Relaxed surfaces of NiSrF6 (R-3m)

Miller indices refer to the conventional cell with roughly a = 7.0 Å, c = 6.7 Å. A slab's termination, or an adsorbate's site, needn't be the most stable one. Unless it was free, the lattice is the bulk crystal's, which may come from another functional.

A (11-20) slab (30 F, 5 Ni and 5 Sr atoms), relaxed in r2SCAN with the first 12 atoms held:
40
Lattice="4.6592 0 0 -1.5175 5.8346 0 0 0 32.0619" pbc="T T F"
F 1.13 0.606 13.704
F 2.012 5.228 13.704
F 2.77 2.311 14.805
F 0.371 3.524 14.805
Sr 2.33 0 16.031
F -0.02 1.305 16.031
Ni -0.759 2.917 16.031
F 3.161 4.53 16.031
F 2.77 2.311 17.257
F 0.371 3.524 17.257
F 1.13 0.606 18.358
F 2.012 5.228 18.358
F 2.818 2.213 7.661
F 0.324 3.622 7.661
F 0.07 1.333 8.844
F 3.071 4.501 8.844
Ni -0.759 2.917 8.856
Sr 2.33 0 9.044
F 2.802 2.264 10.119
F 0.34 3.57 10.119
F 1.124 0.611 11.255
F 2.017 5.223 11.255
Sr 1.571 2.917 12.436
Ni 0 0 12.485
F 3.917 1.611 12.483
F -0.776 4.224 12.483
Ni 0 0 19.576
F 3.917 1.611 19.579
Sr 1.571 2.917 19.626
F -0.776 4.224 19.579
F 1.124 0.611 20.807
F 2.017 5.223 20.807
F 2.802 2.264 21.943
F 0.34 3.57 21.943
Sr 2.33 0 23.018
F 0.07 1.333 23.218
Ni -0.759 2.917 23.206
F 3.071 4.501 23.218
F 2.818 2.213 24.4
F 0.324 3.622 24.4
